Relaxed point defects in Sr3PtSb2 (Pnma)

Each is one defect in a periodic cell, named by the atoms that it adds and removes. Nearby atoms may have rearranged, and its site needn't be the most stable one. Unless it was free, the lattice is the bulk crystal's, which may come from another functional.

One interstitial Sb atom (Pt12Sb25Sr36, charge +2, atomic moments summing to 0.4 μB), loosely relaxed in r2SCAN+rVV10:
73
Lattice="0 0 12.5027 12.8062 0 0 0 14.1013 0" pbc="T T T"
Sb 10.215 1.153 0.031
Sb 2.679 3.522 0.019
Sb 10.207 5.884 0.017
Sb 10.266 10.569 0.117
Sb 7.16 3.522 0.336
Sr 4.899 1.083 0.677
Sr 4.893 5.953 0.682
Sr 4.935 10.57 0.653
Sr 0.726 10.575 1.547
Sr 0.72 1.161 1.555
Sr 0.719 5.885 1.553
Pt 7.897 1.229 1.702
Pt 7.892 5.818 1.702
Pt 7.967 10.565 1.726
Sr 9.928 3.523 2.329
Sb 6.66 8.2 2.47
Sr 9.973 8.199 2.5
Sb 6.658 12.943 2.468
Sr 9.969 12.936 2.506
Sb 6.53 3.53 2.958
Sr 3.383 3.519 3.782
Sr 3.531 8.21 3.774
Sr 3.53 12.931 3.776
Sb 0.115 3.524 3.865
Sb 0.22 8.208 3.851
Sb 0.219 12.929 3.851
Pt 1.525 1.17 4.586
Pt 1.531 5.865 4.588
Pt 1.586 10.566 4.555
Sr 7.128 10.573 4.739
Sr 7.144 1.065 4.908
Sr 7.143 5.986 4.918
Sr 11.405 10.565 5.606
Sr 11.312 1.218 5.663
Sr 11.31 5.824 5.672
Sb 3.819 1.167 6.185
Sb 3.823 5.876 6.186
Sb 3.85 10.571 6.151
Sb 9.048 12.846 6.238
Sb 9.042 8.296 6.254
Sb 8.838 3.52 6.668
Sr 1.455 3.521 6.906
Sr 1.498 8.208 6.891
Sr 1.493 12.936 6.89
Sr 5.564 3.518 7.806
Sr 5.628 8.267 7.797
Sr 5.627 12.867 7.791
Pt 11.324 8.275 7.928
Pt 11.32 12.866 7.922
Pt 11.137 3.525 8.181
Sr 9.289 0.809 8.665
Sb 12.579 1.192 8.709
Sb 12.586 5.85 8.712
Sr 9.293 6.228 8.686
Sr 9.32 10.572 8.74
Sb 12.643 10.572 8.694
Sr 2.917 1.226 10.037
Sr 2.921 5.813 10.037
Sr 2.884 10.57 10.028
Sb 6.218 1.103 10.06
Sb 6.22 5.928 10.076
Sb 6.209 10.568 10.106
Sr 8.667 3.511 10.298
Pt 4.832 8.218 10.843
Pt 4.835 12.918 10.842
Pt 5.133 3.512 11.002
Sr 12.129 8.24 11.003
Sr 12.125 12.897 11.003
Sr 12.235 3.516 11.079
Sr 7.876 8.264 11.914
Sr 7.878 12.885 11.913
Sb 2.559 8.222 12.43
Sb 2.556 12.919 12.424

Sr in place of one Pt atom (Pt11Sb24Sr37, charge +2), loosely relaxed in r2SCAN+rVV10:
72
Lattice="0 0 12.5027 12.8062 0 0 0 14.1013 0" pbc="T T T"
Sb 10.275 1.175 0.006
Sb 10.262 5.864 0.032
Sb 10.259 10.577 0.027
Sr 4.929 1.173 0.649
Sr 4.949 5.874 0.631
Sr 4.951 10.57 0.635
Sr 0.633 1.182 1.434
Sr 0.692 5.905 1.503
Sr 0.692 10.55 1.504
Pt 8.016 1.173 1.671
Pt 8 5.878 1.669
Pt 7.998 10.567 1.669
Sb 6.664 3.53 2.395
Sr 9.962 3.55 2.424
Sb 6.65 8.224 2.397
Sb 6.67 12.921 2.397
Sr 9.965 12.896 2.411
Sr 9.943 8.224 2.458
Sr 3.605 3.655 3.691
Sr 3.562 8.222 3.699
Sr 3.602 12.797 3.689
Sb 0.17 3.639 3.838
Sb 0.166 12.815 3.836
Sb 0.21 8.226 3.859
Pt 1.641 5.971 4.596
Pt 1.642 10.475 4.591
Sr 7.136 1.176 4.688
Sr 7.16 5.895 4.706
Sr 7.16 10.559 4.707
Sr 1.189 1.176 5.347
Sr 10.867 1.166 5.608
Sr 11.273 5.914 5.641
Sr 11.271 10.535 5.641
Sb 4.086 1.173 6.064
Sb 3.944 5.913 6.139
Sb 3.945 10.535 6.133
Sb 8.9 3.566 6.419
Sb 8.944 8.223 6.381
Sb 8.897 12.883 6.431
Sr 1.523 8.227 6.892
Sr 1.549 3.924 7.027
Sr 1.549 12.527 7.021
Sr 5.721 3.519 7.818
Sr 5.722 8.225 7.818
Sr 5.72 12.923 7.821
Pt 11.265 3.524 7.884
Pt 11.269 12.919 7.892
Pt 11.217 8.225 7.964
Sb 12.693 1.172 8.413
Sb 12.57 5.933 8.696
Sb 12.573 10.516 8.697
Sr 9.319 1.177 8.843
Sr 9.267 5.879 8.801
Sr 9.269 10.566 8.806
Sr 2.885 1.176 10.004
Sb 6.176 1.173 10.13
Sr 2.87 5.919 10.097
Sb 6.169 5.87 10.107
Sr 2.87 10.536 10.103
Sb 6.17 10.577 10.113
Pt 4.804 3.527 10.826
Pt 4.841 8.226 10.847
Pt 4.802 12.924 10.831
Sr 12.111 3.515 10.907
Sr 12.11 12.928 10.911
Sr 12.09 8.219 11.023
Sr 7.875 3.532 11.858
Sr 7.89 8.222 11.865
Sr 7.875 12.921 11.857
Sb 2.536 3.517 12.446
Sb 2.572 8.227 12.486
Sb 2.536 12.938 12.453

Sr in place of one Pt atom (Pt11Sb24Sr37, charge +1, atomic moments summing to 0.2 μB), relaxed in r2SCAN+rVV10:
72
Lattice="0 0 12.5027 12.8062 0 0 0 14.1013 0" pbc="T T T"
Sb 10.282 1.176 0.014
Sb 10.265 5.865 0.028
Sb 10.263 10.58 0.019
Sr 4.936 5.856 0.643
Sr 4.938 10.591 0.645
Sr 4.846 1.171 0.689
Sr 0.747 1.176 1.456
Sr 0.7 5.897 1.502
Sr 0.701 10.557 1.499
Pt 8.001 1.174 1.682
Pt 8.001 5.876 1.672
Pt 7.999 10.569 1.671
Sb 6.66 3.53 2.403
Sr 9.96 3.537 2.417
Sb 6.653 8.225 2.392
Sr 9.949 8.226 2.446
Sb 6.667 12.922 2.406
Sr 9.968 12.908 2.404
Sr 3.588 3.538 3.681
Sr 3.565 8.223 3.693
Sr 3.589 12.909 3.683
Sb 0.12 3.682 3.843
Sb 0.123 12.765 3.84
Sb 0.212 8.226 3.855
Pt 1.651 5.964 4.586
Pt 1.653 10.481 4.586
Sr 7.096 1.176 4.718
Sr 7.142 5.886 4.705
Sr 7.144 10.568 4.707
Sr 1.253 1.172 5.193
Sr 10.88 1.168 5.605
Sr 11.267 5.924 5.646
Sr 11.265 10.527 5.648
Sb 3.947 5.899 6.118
Sb 3.95 10.55 6.115
Sb 4.072 1.173 6.292
Sb 8.893 3.567 6.424
Sb 8.927 8.224 6.391
Sb 8.892 12.882 6.437
Sr 1.528 8.225 6.877
Sr 1.545 3.898 7.021
Sr 1.546 12.551 7.019
Sr 5.712 8.224 7.811
Sr 5.744 3.533 7.852
Pt 11.256 3.526 7.894
Sr 5.744 12.912 7.856
Pt 11.262 12.916 7.9
Pt 11.212 8.225 7.966
Sb 12.694 1.172 8.372
Sb 12.572 5.934 8.69
Sb 12.577 10.513 8.691
Sr 9.273 5.877 8.812
Sr 9.275 10.569 8.818
Sr 9.323 1.178 8.851
Sr 2.913 1.178 9.937
Sr 2.875 5.935 10.078
Sb 6.18 5.884 10.12
Sr 2.876 10.519 10.079
Sb 6.182 10.564 10.124
Sb 6.202 1.174 10.187
Pt 4.816 3.534 10.828
Pt 4.818 12.917 10.83
Sr 12.117 3.499 10.901
Pt 4.84 8.227 10.858
Sr 12.116 12.944 10.903
Sr 12.092 8.219 11.017
Sr 7.876 3.525 11.872
Sr 7.896 8.224 11.87
Sr 7.876 12.93 11.869
Sb 2.506 3.543 12.358
Sb 2.504 12.913 12.354
Sb 2.579 8.228 12.497

Sr in place of one Sb atom (Pt12Sb23Sr37, charge +1, atomic moments summing to 0.5 μB), loosely relaxed in r2SCAN+rVV10:
72
Lattice="0 0 12.5027 12.8062 0 0 0 14.1013 0" pbc="T T T"
Sb 2.572 3.551 0.043
Sb 10.235 5.877 0.026
Sb 10.23 10.571 0.016
Sb 2.57 12.906 0.033
Sr 4.973 1.176 0.61
Sr 4.913 5.886 0.658
Sr 4.912 10.563 0.657
Sr 0.671 5.906 1.516
Sr 0.668 10.55 1.515
Sr 0.703 1.18 1.631
Pt 7.991 1.179 1.624
Pt 7.97 5.876 1.669
Pt 7.967 10.568 1.668
Sb 6.63 3.512 2.415
Sr 9.941 3.549 2.411
Sb 6.626 8.227 2.424
Sb 6.634 12.944 2.416
Sr 9.944 12.896 2.401
Sr 9.929 8.227 2.462
Sr 3.424 3.533 3.588
Sr 3.422 12.915 3.58
Sr 3.527 8.226 3.715
Sb 0.111 3.604 3.819
Sb 0.109 12.849 3.813
Sb 0.196 8.227 3.856
Pt 1.586 5.942 4.556
Pt 1.584 10.512 4.554
Pt 1.717 1.173 4.65
Sr 7.34 1.174 4.677
Sr 7.141 5.859 4.687
Sr 7.142 10.597 4.686
Sr 11.368 1.173 5.607
Sr 11.274 5.932 5.626
Sr 11.269 10.52 5.623
Sb 3.874 5.782 6.101
Sb 3.868 10.679 6.108
Sb 9.007 3.543 6.39
Sb 8.895 8.222 6.391
Sb 9.006 12.905 6.392
Sr 3.8 1.183 6.754
Sr 1.329 3.703 6.834
Sr 1.314 12.751 6.824
Sr 1.506 8.229 6.891
Sr 5.655 8.223 7.797
Sr 5.905 3.768 7.86
Sr 5.925 12.667 7.865
Pt 11.262 3.522 7.976
Pt 11.205 8.227 7.952
Pt 11.261 12.941 7.979
Sb 12.71 1.172 8.584
Sb 12.592 5.919 8.678
Sb 12.588 10.532 8.672
Sr 9.309 1.176 8.759
Sr 9.307 5.903 8.829
Sr 9.307 10.546 8.831
Sb 5.993 1.171 9.863
Sr 2.878 5.78 10
Sr 2.872 10.657 10.008
Sb 6.18 5.93 10.168
Sb 6.177 10.514 10.17
Sr 2.72 1.192 10.302
Pt 4.84 3.509 10.85
Pt 4.771 8.22 10.828
Pt 4.827 12.94 10.839
Sr 12.124 3.53 10.979
Sr 12.113 8.223 10.993
Sr 12.121 12.913 10.979
Sr 7.837 3.534 11.852
Sr 7.885 8.226 11.906
Sr 7.829 12.923 11.851
Sb 2.524 8.226 12.409
Sb 10.234 1.172 12.488

Sr in place of one Sb atom (Pt12Sb23Sr37, charge +3), relaxed in r2SCAN+rVV10:
72
Lattice="0 0 12.5027 12.8062 0 0 0 14.1013 0" pbc="T T T"
Sb 10.375 5.915 0.258
Sb 10.374 10.531 0.256
Sr 4.897 5.91 0.667
Sr 4.894 10.53 0.673
Sr 4.625 1.171 0.991
Pt 7.771 1.17 1.438
Sr 0.692 1.178 1.5
Sr 0.743 5.882 1.537
Sr 0.741 10.569 1.533
Pt 7.995 5.903 1.76
Pt 7.995 10.542 1.758
Sb 6.597 3.508 2.382
Sb 6.605 8.225 2.418
Sb 6.597 12.943 2.388
Sr 9.908 3.429 2.488
Sr 9.909 13.02 2.484
Sr 9.947 8.226 2.637
Sb 0.262 3.487 3.818
Sb 0.24 8.225 3.844
Sr 3.523 8.224 3.769
Sb 0.259 12.963 3.817
Sr 3.565 3.569 3.857
Sr 3.56 12.882 3.854
Pt 1.647 1.172 4.531
Pt 1.552 10.578 4.548
Pt 1.557 5.872 4.552
Sr 7.099 1.18 4.738
Sr 7.13 5.874 4.718
Sr 7.126 10.579 4.717
Sr 11.382 1.17 5.609
Sr 11.344 5.862 5.587
Sr 11.339 10.593 5.586
Sb 3.826 5.903 6.187
Sb 3.822 10.545 6.184
Sb 3.911 1.174 6.267
Sb 8.971 3.512 6.28
Sb 8.967 8.226 6.279
Sb 8.958 12.94 6.294
Sr 1.478 3.542 6.878
Sr 1.447 8.228 6.879
Sr 1.479 12.913 6.88
Sr 5.675 3.659 7.734
Sr 5.679 8.224 7.728
Sr 5.673 12.785 7.727
Pt 11.264 3.537 7.888
Pt 11.22 8.227 7.921
Pt 11.26 12.918 7.89
Sr 9.437 1.181 8.637
Sb 12.651 1.176 8.642
Sr 9.262 5.885 8.638
Sr 9.262 10.569 8.647
Sb 12.564 10.562 8.65
Sb 12.565 5.893 8.655
Sr 2.881 1.175 9.939
Sr 2.845 5.899 9.951
Sr 2.838 10.554 9.952
Sb 6.198 5.951 10.09
Sb 6.192 10.497 10.085
Sr 6.533 1.166 10.762
Pt 4.866 3.621 10.85
Pt 4.817 8.223 10.83
Sr 12.063 3.54 10.934
Pt 4.857 12.817 10.852
Sr 12.058 12.905 10.932
Sr 12.096 8.223 10.979
Sr 7.959 8.218 11.938
Sr 7.985 3.956 11.959
Sr 7.976 12.486 11.965
Sb 9.867 1.17 12.185
Sb 2.546 3.512 12.346
Sb 2.546 8.225 12.39
Sb 2.543 12.943 12.351

Sr in place of one Sb atom (Pt12Sb23Sr37, charge -1, atomic moments summing to 0.5 μB), relaxed in r2SCAN+rVV10:
72
Lattice="0 0 12.5027 12.8062 0 0 0 14.1013 0" pbc="T T T"
Sb 10.267 1.173 0.02
Sb 2.569 3.556 0.026
Sb 10.25 10.562 0.001
Sb 2.566 12.896 0.024
Sr 4.92 5.875 0.64
Sr 4.919 10.577 0.639
Sr 4.947 1.172 0.653
Sr 0.682 5.91 1.5
Sr 0.678 10.54 1.499
Pt 7.994 1.173 1.627
Pt 7.978 10.568 1.65
Sr 0.724 1.176 1.656
Pt 7.974 5.871 1.653
Sb 6.639 3.517 2.408
Sr 9.939 3.551 2.419
Sb 6.627 8.224 2.401
Sb 6.641 12.929 2.408
Sr 9.942 12.891 2.413
Sr 9.929 8.213 2.452
Sr 3.418 3.483 3.583
Sr 3.421 12.968 3.589
Sr 3.535 8.222 3.689
Sb 0.089 3.642 3.792
Sb 0.197 8.222 3.841
Sb 0.096 12.806 3.795
Pt 1.608 5.951 4.538
Pt 1.601 10.5 4.534
Pt 1.674 1.172 4.7
Sr 7.295 1.169 4.676
Sr 7.133 5.85 4.682
Sr 7.136 10.592 4.679
Sr 11.406 1.172 5.595
Sr 11.285 5.922 5.622
Sr 11.286 10.52 5.62
Sb 3.89 5.786 6.071
Sb 3.892 10.648 6.064
Sb 9 3.545 6.36
Sb 8.896 8.219 6.374
Sb 9.002 12.899 6.362
Sr 3.767 1.188 6.718
Sr 1.326 3.672 6.815
Sr 1.336 12.775 6.819
Sr 1.509 8.224 6.87
Sr 5.666 8.219 7.769
Sr 5.891 3.728 7.872
Pt 11.204 8.221 7.941
Sr 5.873 12.717 7.866
Pt 11.251 3.513 7.957
Pt 11.257 12.933 7.961
Sb 12.687 1.172 8.604
Sr 9.302 1.173 8.731
Sb 12.596 5.913 8.656
Sb 12.594 10.532 8.657
Sr 9.306 5.884 8.812
Sr 9.302 10.56 8.803
Sb 6.073 1.17 9.951
Sr 2.887 5.755 9.961
Sr 2.885 10.687 9.966
Sb 6.192 5.926 10.146
Sb 6.192 10.518 10.142
Sr 2.764 1.177 10.278
Pt 4.773 8.225 10.799
Pt 4.858 3.513 10.872
Pt 4.853 12.934 10.871
Sr 12.115 3.518 10.963
Sr 12.123 8.22 10.965
Sr 12.116 12.926 10.965
Sr 7.854 3.517 11.845
Sr 7.853 12.938 11.846
Sr 7.89 8.225 11.88
Sb 2.533 8.225 12.381
Sb 10.245 5.881 12.499

Sr in place of one Sb atom (Pt12Sb23Sr37, charge +2, atomic moments summing to 0.3 μB), loosely relaxed in r2SCAN+rVV10:
72
Lattice="0 0 12.5027 12.8062 0 0 0 14.1013 0" pbc="T T T"
Sb 2.563 3.567 0.035
Sb 10.231 5.879 0.03
Sb 10.226 10.565 0.026
Sb 2.567 12.885 0.037
Sr 4.977 1.173 0.608
Sr 4.907 5.899 0.666
Sr 4.909 10.548 0.667
Sr 0.666 5.918 1.517
Sr 0.662 10.538 1.52
Sr 0.69 1.18 1.628
Pt 7.983 1.18 1.608
Pt 7.967 5.878 1.67
Pt 7.965 10.567 1.675
Sb 6.622 3.515 2.402
Sr 9.937 3.55 2.401
Sb 6.623 8.226 2.439
Sb 6.628 12.944 2.413
Sr 9.94 12.896 2.396
Sr 9.931 8.225 2.471
Sr 3.415 3.544 3.56
Sr 3.414 12.901 3.553
Sr 3.533 8.224 3.741
Sb 0.107 3.608 3.807
Sb 0.109 12.85 3.803
Sb 0.208 8.224 3.863
Pt 1.725 1.174 4.645
Pt 1.599 5.94 4.57
Pt 1.594 10.511 4.566
Sr 7.376 1.179 4.659
Sr 7.154 5.854 4.686
Sr 7.154 10.601 4.69
Sr 11.369 1.177 5.603
Sr 11.276 5.937 5.628
Sr 11.272 10.516 5.626
Sb 3.856 10.716 6.144
Sb 3.858 5.734 6.154
Sb 9.031 3.542 6.392
Sb 8.899 8.224 6.4
Sb 9.028 12.913 6.395
Sr 3.864 1.169 6.639
Sr 1.288 3.691 6.797
Sr 1.29 12.765 6.795
Sr 1.501 8.229 6.902
Sr 5.668 8.224 7.806
Sr 5.993 3.798 7.853
Sr 5.989 12.641 7.856
Pt 11.267 3.524 7.981
Pt 11.221 8.226 7.954
Pt 11.267 12.939 7.978
Sb 12.723 1.175 8.591
Sb 12.597 5.91 8.683
Sb 12.597 10.543 8.676
Sr 9.306 1.176 8.764
Sr 9.319 5.914 8.838
Sr 9.32 10.539 8.837
Sb 5.9 1.173 9.8
Sr 2.875 5.83 10.009
Sr 2.875 10.623 10.008
Sb 6.18 5.931 10.181
Sb 6.184 10.517 10.183
Sr 2.656 1.175 10.405
Pt 4.806 3.527 10.821
Pt 4.776 8.224 10.837
Pt 4.806 12.923 10.822
Sr 12.102 3.54 10.992
Sr 12.109 8.224 10.994
Sr 12.102 12.902 10.99
Sr 7.835 3.539 11.848
Sr 7.888 8.225 11.917
Sr 7.826 12.915 11.853
Sb 2.525 8.228 12.416
Sb 10.214 1.17 12.469

Pt in place of one Sr atom (Pt13Sb24Sr35, charge +2), relaxed in r2SCAN+rVV10:
72
Lattice="0 0 12.5027 12.8062 0 0 0 14.1013 0" pbc="T T T"
Sb 2.808 13.033 0.02
Sb 10.217 1.186 0.09
Sb 10.24 5.877 0.11
Sb 10.29 10.567 0.128
Pt 5.427 0.162 0.558
Sr 4.906 5.902 0.644
Sr 4.984 10.568 0.63
Sr 0.738 1.222 1.508
Sr 0.696 5.894 1.521
Sr 0.762 10.608 1.531
Pt 7.873 1.17 1.571
Pt 7.995 5.879 1.699
Pt 8.018 10.599 1.673
Sb 6.596 3.554 2.351
Sb 6.648 8.232 2.424
Sr 9.905 3.509 2.548
Sb 6.644 12.911 2.486
Sr 9.953 12.981 2.513
Sr 9.952 8.221 2.562
Sr 3.519 3.427 3.578
Sr 3.553 13.049 3.604
Sr 3.541 8.235 3.736
Sb 0.194 3.541 3.84
Sb 0.233 8.243 3.83
Sb 0.224 12.955 3.825
Pt 1.583 5.866 4.536
Pt 1.588 10.613 4.541
Pt 1.529 1.194 4.556
Sr 7.114 1.237 4.675
Sr 7.115 5.845 4.73
Sr 7.108 10.597 4.745
Sr 11.32 5.87 5.62
Sr 11.329 10.612 5.611
Sr 11.299 1.184 5.651
Sb 3.847 1.196 6.122
Sb 3.842 5.852 6.112
Sb 3.841 10.606 6.128
Sb 8.972 8.233 6.313
Sb 8.918 3.522 6.411
Sb 8.924 12.971 6.384
Sr 1.489 3.527 6.876
Sr 1.466 8.252 6.857
Sr 1.504 12.97 6.865
Sr 5.674 8.202 7.708
Sr 5.617 3.493 7.835
Sr 5.646 12.985 7.764
Pt 11.229 8.252 7.935
Pt 11.217 3.527 7.964
Pt 11.205 12.96 7.972
Sb 12.573 5.895 8.641
Sb 12.581 1.188 8.677
Sr 9.268 10.586 8.731
Sb 12.579 10.617 8.657
Sr 9.268 5.902 8.762
Sr 9.228 1.2 8.85
Sr 2.855 5.912 9.896
Sr 2.862 10.592 9.905
Sb 6.194 10.524 10.01
Sr 2.825 1.173 10.129
Sb 6.172 5.891 10.092
Sb 6.019 1.179 10.445
Pt 4.803 8.25 10.795
Pt 4.868 12.762 10.762
Pt 4.751 3.607 10.854
Sr 12.065 3.555 10.983
Sr 12.1 8.229 10.973
Sr 12.09 12.946 10.992
Sr 7.836 3.528 11.888
Sr 7.895 8.222 11.876
Sr 7.872 12.879 11.877
Sb 2.52 3.598 12.362
Sb 2.567 8.259 12.365

Pt in place of one Sr atom (Pt13Sb24Sr35, charge -2), relaxed in r2SCAN+rVV10:
72
Lattice="0 0 12.5027 12.8062 0 0 0 14.1013 0" pbc="T T T"
Sb 10.217 1.173 0.132
Sb 10.272 5.874 0.093
Sb 10.274 10.574 0.091
Sr 4.767 1.175 0.456
Sr 4.932 5.819 0.57
Sr 4.936 10.622 0.576
Sr 0.694 1.178 1.459
Sr 0.731 5.828 1.505
Sr 0.728 10.627 1.505
Pt 7.914 1.172 1.675
Pt 7.979 5.865 1.678
Pt 7.985 10.582 1.677
Sb 6.593 3.527 2.383
Sb 6.606 8.225 2.382
Sb 6.593 12.924 2.382
Sr 9.915 3.504 2.513
Sr 9.931 8.223 2.513
Sr 9.915 12.94 2.511
Sr 3.532 3.532 3.722
Sr 3.528 8.222 3.718
Sr 3.53 12.919 3.712
Sb 0.222 8.223 3.812
Sb 0.224 3.513 3.872
Sb 0.221 12.939 3.871
Pt 1.586 10.582 4.548
Pt 1.575 1.173 4.551
Pt 1.588 5.863 4.554
Sr 7.15 1.177 4.682
Sr 7.123 5.862 4.7
Sr 7.124 10.595 4.698
Sr 11.356 5.846 5.624
Sr 11.355 10.599 5.622
Sr 11.361 1.171 5.693
Sb 3.96 1.173 5.959
Sb 3.855 5.872 6.175
Sb 3.857 10.582 6.167
Sb 8.963 3.526 6.333
Sb 8.978 8.224 6.29
Sb 8.966 12.919 6.334
Sr 1.488 8.227 6.852
Sr 1.592 3.418 6.984
Sr 1.59 13.03 6.976
Sr 5.655 3.456 7.805
Sr 5.711 8.225 7.76
Sr 5.655 12.985 7.804
Pt 11.243 8.226 7.925
Pt 11.276 3.471 7.979
Pt 11.272 12.98 7.982
Sb 12.619 5.877 8.645
Sb 12.618 10.577 8.641
Sb 12.682 1.172 8.726
Sr 9.306 5.861 8.734
Sr 9.306 10.59 8.739
Sr 9.282 1.177 8.771
Sr 2.9 5.887 9.966
Sr 2.893 10.574 9.975
Sb 6.172 1.17 10.087
Sb 6.233 5.898 10.052
Sb 6.227 10.552 10.054
Pt 4.876 3.601 10.787
Pt 4.837 8.23 10.803
Pt 4.872 12.86 10.792
Pt 1.458 1.179 10.925
Sr 12.119 3.487 10.99
Sr 12.122 8.222 10.971
Sr 12.125 12.957 10.99
Sr 7.864 3.507 11.861
Sr 7.903 8.226 11.868
Sr 7.865 12.946 11.859
Sb 2.519 3.45 12.2
Sb 2.521 13.008 12.22
Sb 2.577 8.227 12.441

Pt in place of one Sr atom (Pt13Sb24Sr35, charge +1, atomic moments summing to 0.6 μB), relaxed in r2SCAN+rVV10:
72
Lattice="0 0 12.5027 12.8062 0 0 0 14.1013 0" pbc="T T T"
Sb 10.22 1.189 0.088
Sb 10.244 5.88 0.11
Sb 10.297 10.569 0.13
Sb 2.799 13.02 0.058
Pt 5.414 0.152 0.563
Sr 4.895 5.899 0.625
Sr 4.98 10.566 0.614
Sr 0.747 1.222 1.511
Sr 0.701 5.902 1.515
Sr 0.766 10.61 1.532
Pt 7.863 1.168 1.569
Pt 7.99 5.875 1.698
Pt 8.015 10.597 1.672
Sb 6.592 3.553 2.344
Sb 6.643 8.227 2.418
Sr 9.9 3.507 2.536
Sr 9.946 8.219 2.55
Sb 6.641 12.905 2.485
Sr 9.949 12.979 2.504
Sr 3.516 3.43 3.569
Sr 3.551 13.047 3.591
Sr 3.539 8.234 3.731
Sb 0.189 3.544 3.844
Sb 0.226 8.244 3.835
Sb 0.22 12.957 3.832
Pt 1.582 5.867 4.536
Pt 1.587 10.612 4.544
Pt 1.53 1.197 4.557
Sr 7.11 1.235 4.668
Sr 7.112 5.844 4.724
Sr 7.106 10.595 4.737
Sr 11.319 5.869 5.629
Sr 11.329 10.613 5.62
Sr 11.301 1.188 5.662
Sb 3.859 1.198 6.106
Sb 3.846 5.853 6.106
Sb 3.848 10.606 6.124
Sb 8.966 8.231 6.3
Sb 8.915 3.521 6.4
Sb 8.924 12.967 6.366
Sr 1.498 3.527 6.881
Sr 1.474 8.25 6.864
Sr 1.513 12.972 6.871
Sr 5.671 8.201 7.721
Sr 5.615 3.498 7.85
Sr 5.646 12.988 7.772
Pt 11.234 8.251 7.933
Pt 11.222 3.526 7.964
Pt 11.212 12.962 7.972
Sb 12.579 5.896 8.639
Sb 12.591 1.189 8.683
Sr 9.27 5.899 8.748
Sr 9.27 10.586 8.713
Sb 12.584 10.615 8.657
Sr 9.229 1.196 8.834
Sr 2.856 5.91 9.937
Sr 2.865 10.589 9.941
Sb 6.196 10.528 10.016
Sb 6.182 5.9 10.092
Sr 2.83 1.168 10.186
Sb 6.022 1.182 10.434
Pt 4.758 3.611 10.842
Pt 4.811 8.248 10.792
Pt 4.871 12.765 10.757
Sr 12.065 3.559 10.977
Sr 12.1 8.231 10.967
Sr 12.084 12.94 10.988
Sr 7.834 3.53 11.876
Sr 7.896 8.227 11.874
Sr 7.868 12.885 11.876
Sb 2.496 3.599 12.37
Sb 2.56 8.267 12.381

Pt in place of one Sr atom (Pt13Sb24Sr35, charge -1, atomic moments summing to 0.6 μB), relaxed in r2SCAN+rVV10:
72
Lattice="0 0 12.5027 12.8062 0 0 0 14.1013 0" pbc="T T T"
Sb 10.219 1.171 0.135
Sb 10.272 5.873 0.089
Sb 10.274 10.575 0.092
Sr 4.819 1.176 0.51
Sr 4.94 5.828 0.584
Sr 4.944 10.615 0.586
Sr 0.683 1.177 1.47
Sr 0.727 5.828 1.506
Sr 0.725 10.626 1.508
Pt 7.92 1.171 1.678
Pt 7.981 5.868 1.676
Pt 7.985 10.58 1.679
Sb 6.597 3.534 2.386
Sb 6.607 8.225 2.387
Sb 6.597 12.918 2.389
Sr 9.917 3.511 2.511
Sr 9.932 8.225 2.508
Sr 9.919 12.936 2.512
Sr 3.539 3.537 3.741
Sr 3.535 8.222 3.74
Sr 3.537 12.914 3.737
Sb 0.226 8.222 3.807
Sb 0.228 3.516 3.866
Sb 0.228 12.935 3.869
Pt 1.575 1.175 4.546
Pt 1.585 10.579 4.547
Pt 1.588 5.867 4.551
Sr 7.151 1.179 4.683
Sr 7.129 5.864 4.705
Sr 7.13 10.593 4.706
Sr 11.358 5.849 5.624
Sr 11.355 10.597 5.623
Sr 11.366 1.172 5.681
Sb 3.957 1.174 5.963
Sb 3.849 5.872 6.189
Sb 3.852 10.579 6.177
Sb 8.969 3.525 6.335
Sb 8.976 8.224 6.312
Sb 8.97 12.928 6.338
Sr 1.477 8.228 6.849
Sr 1.584 3.417 6.973
Sr 1.584 13.037 6.971
Sr 5.648 3.456 7.794
Sr 5.709 8.223 7.757
Sr 5.65 12.986 7.791
Pt 11.246 8.229 7.93
Pt 11.264 3.484 7.977
Pt 11.26 12.972 7.977
Sb 12.613 5.871 8.647
Sb 12.616 10.586 8.642
Sb 12.667 1.176 8.711
Sr 9.305 5.864 8.741
Sr 9.308 10.596 8.745
Sr 9.276 1.182 8.773
Sr 2.899 5.888 9.921
Sr 2.899 10.572 9.925
Sb 6.156 1.171 10.086
Sb 6.224 5.882 10.065
Sb 6.222 10.566 10.061
Pt 4.848 3.594 10.799
Pt 4.849 8.228 10.797
Pt 4.852 12.863 10.803
Pt 1.467 1.155 10.894
Sr 12.1 3.484 10.989
Sr 12.115 8.225 10.964
Sr 12.099 12.959 10.99
Sr 7.874 3.504 11.867
Sr 7.91 8.225 11.877
Sr 7.874 12.946 11.869
Sb 2.525 3.402 12.169
Sb 2.536 13.04 12.189
Sb 2.586 8.224 12.408
